Relaxed point defects in LiRhO2 (Fd-3m)

Each is one defect in a periodic cell, named by the atoms that it adds and removes. Nearby atoms may have rearranged, and its site needn't be the most stable one. Unless it was free, the lattice is the bulk crystal's, which may come from another functional.

One interstitial H atom (HLi24O48Rh24, charge -1), loosely relaxed in r2SCAN:
97
Lattice="8.4793 4.2396 -4.2396 4.2396 -8.4793 -4.2396 -4.2396 -4.2396 -8.4793" pbc="T T T"
O 6.331 -6.408 -14.887
Rh 6.354 -8.475 -14.828
O 6.392 -8.539 -12.764
O 4.221 -6.277 -12.798
Li 2.113 -10.6 -12.701
Li 4.252 -8.461 -12.665
O 8.506 -6.425 -12.656
Rh 2.163 -6.327 -12.71
Li 6.358 -6.347 -12.709
Rh 10.564 -6.333 -12.711
Rh 4.245 -4.222 -12.725
O 6.305 -4.172 -12.667
Rh 6.325 -2.109 -12.729
O 2.171 -8.376 -12.611
O 4.265 -2.166 -12.641
O 4.297 -4.193 -10.668
O 6.264 -2.184 -10.659
Li -0.016 -10.509 -10.583
O 0.066 -8.398 -10.626
Rh 2.132 -8.419 -10.567
Rh 0.009 -6.341 -10.597
O 2.082 -6.348 -10.643
Li 4.25 -6.323 -10.551
O 6.426 -6.287 -10.555
Rh 8.483 -6.34 -10.6
O -0.03 -4.288 -10.568
O 8.433 -4.268 -10.565
Rh 6.361 -4.232 -10.61
Li 0.012 -2.156 -10.602
Rh 4.207 -2.138 -10.576
Li 8.404 -2.071 -10.604
Li 6.11 -0.029 -10.574
O 2.087 -10.444 -10.519
O 4.212 -8.491 -10.531
Li 2.114 -4.25 -10.531
O 2.15 -2.061 -10.522
O 4.158 -0.078 -10.507
O -2.155 -4.3 -8.613
O 6.454 -4.274 -8.559
O 2.173 -8.507 -8.498
Rh 4.248 -8.462 -8.478
Li -0.001 -8.421 -8.47
O -0.099 -6.275 -8.53
Rh 6.399 -6.346 -8.492
O 8.456 -6.266 -8.545
Rh -0.1 -4.208 -8.481
Rh 8.51 -4.207 -8.499
Rh 2.066 -2.129 -8.451
O 4.15 -2.087 -8.498
Li 6.348 -2.13 -8.463
O 8.586 -2.134 -8.452
Li 8.345 0.017 -8.515
O 4.343 -6.399 -8.414
Li 2.137 -6.264 -8.412
O 1.962 -4.179 -8.393
O 10.568 -4.175 -8.417
O -0.006 -2.146 -8.432
Rh 4.209 -0.009 -8.447
O 6.266 0.073 -8.398
Li 4.356 -4.213 -8.292
O -0.548 -4.083 -6.494
Li 2.141 -8.421 -6.382
O 4.303 -8.432 -6.42
O 6.406 -6.447 -6.444
O 8.545 -4.143 -6.441
Li 4.338 -2.264 -6.35
O 1.965 -2.185 -6.402
Rh -0.099 -2.097 -6.372
Rh 8.511 -2.084 -6.377
Rh 6.361 0.026 -6.35
O 4.296 0.079 -6.389
O 6.303 2.083 -6.407
O 2.312 -6.322 -6.28
Rh 4.343 -6.342 -6.349
Rh 2.234 -4.255 -6.321
O 4.606 -4.301 -6.277
Li 6.505 -4.237 -6.333
O 6.456 -2.025 -6.303
Li 2.113 -0.047 -6.325
O 8.434 -0.019 -6.319
H 0.704 -4.394 -6.178
Li 4.225 -8.467 -4.302
O 4.266 -6.303 -4.278
O 2.318 -4.301 -4.257
Li 2.103 -2.19 -4.288
O -0.097 -2.05 -4.303
Li 4.25 -0.026 -4.25
O 6.428 -0.026 -4.296
Rh 2.193 -6.347 -4.233
Rh 4.347 -4.233 -4.238
O 4.349 -2.167 -4.177
O 2.08 0.069 -4.228
Li 6.361 2.132 -4.241
Li 2.131 -4.196 -2.17
Rh 2.132 -0.013 -2.16
Li -0.004 -2.106 -2.149
O 2.173 -2.082 -2.079

One interstitial H atom (HLi24O48Rh24, atomic moments summing to 1 μB), loosely relaxed in r2SCAN:
97
Lattice="8.4793 4.2396 -4.2396 4.2396 -8.4793 -4.2396 -4.2396 -4.2396 -8.4793" pbc="T T T"
O 6.302 -6.421 -14.88
Rh 6.376 -8.488 -14.821
Li 8.196 -6.164 -14.499
Li 2.433 -10.468 -12.914
O 6.446 -8.538 -12.759
O 4.21 -6.313 -12.756
Li 4.318 -8.46 -12.66
O 2.077 -8.429 -12.657
Rh 2.145 -6.365 -12.692
Rh 4.262 -4.249 -12.703
O 4.307 -2.186 -12.662
Rh 6.377 -2.129 -12.708
Li 4.253 -0.021 -12.717
Li 6.298 -6.387 -12.603
O 8.517 -6.41 -12.627
O 6.318 -4.195 -12.643
H 1.051 -10.711 -11.539
O 1.755 -10.628 -10.839
O 6.319 -2.192 -10.65
Rh 2.091 -8.502 -10.603
O 0.017 -8.422 -10.643
O 2.1 -6.457 -10.613
Rh 0.024 -6.366 -10.579
Rh 8.507 -6.359 -10.583
Li 2.146 -4.222 -10.575
O 4.317 -4.207 -10.642
Rh 6.382 -4.247 -10.584
Li 0.101 -2.151 -10.637
Rh 4.259 -2.134 -10.591
O 4.141 -8.524 -10.533
Li 4.228 -6.362 -10.539
O 6.456 -6.316 -10.517
O -0.026 -4.298 -10.532
O 8.446 -4.292 -10.526
O 2.19 -2.072 -10.532
O 4.193 -0.095 -10.531
Rh 2.125 -10.587 -8.477
O 2.168 -8.548 -8.545
Rh 4.238 -8.473 -8.472
Rh 6.387 -6.369 -8.461
O -0.04 -6.308 -8.514
Li 2.137 -6.347 -8.456
O 8.458 -6.306 -8.513
O -2.033 -4.319 -8.536
O 6.443 -4.305 -8.52
Rh 0.036 -4.239 -8.458
Li 4.271 -4.239 -8.462
Rh 8.501 -4.238 -8.464
Rh 2.174 -2.126 -8.454
O 4.233 -2.061 -8.537
Li 6.403 -2.081 -8.518
Rh 10.611 -2.125 -8.466
Rh 4.267 -0.002 -8.471
Li 0.026 -8.414 -8.387
O 4.326 -6.411 -8.413
O 2.102 -4.187 -8.414
O 10.564 -4.194 -8.411
O 0.115 -2.176 -8.422
O 8.546 -2.173 -8.409
O 6.329 0.062 -8.413
O 6.336 2.071 -6.46
O 4.318 -8.438 -6.408
O 6.333 -6.421 -6.407
Li -2.157 -4.182 -6.436
O 0.109 -4.199 -6.4
Rh 2.168 -4.239 -6.352
Li 6.371 -4.21 -6.38
O 8.552 -4.18 -6.401
O 2.319 -2.197 -6.412
Li 4.299 -2.137 -6.365
O 4.33 0.071 -6.405
Li 2.139 -8.453 -6.325
Rh 4.269 -6.372 -6.35
Li 0.009 -6.305 -6.341
O 2.199 -6.322 -6.289
O 4.239 -4.316 -6.291
Rh 0.014 -2.113 -6.328
Rh 8.495 -2.12 -6.343
O 6.43 -2.048 -6.268
Li 2.184 -0.085 -6.317
O 8.448 -0.054 -6.287
Rh 6.386 0.005 -6.35
O 4.187 -6.307 -4.294
O 2.196 -4.305 -4.288
Li -0.003 -4.245 -4.285
Li 2.151 -2.118 -4.29
O -0.083 -2.045 -4.273
O 6.436 -0.06 -4.279
Rh 4.253 -4.239 -4.232
O 4.333 -2.18 -4.151
O 2.066 0.05 -4.179
Li 4.271 -0.012 -4.22
Li 6.391 2.11 -4.219
Li 2.081 -4.186 -2.144
Li 0.03 -2.112 -2.117
O 2.205 -2.064 -2.059
Rh 2.142 -0.005 -2.113
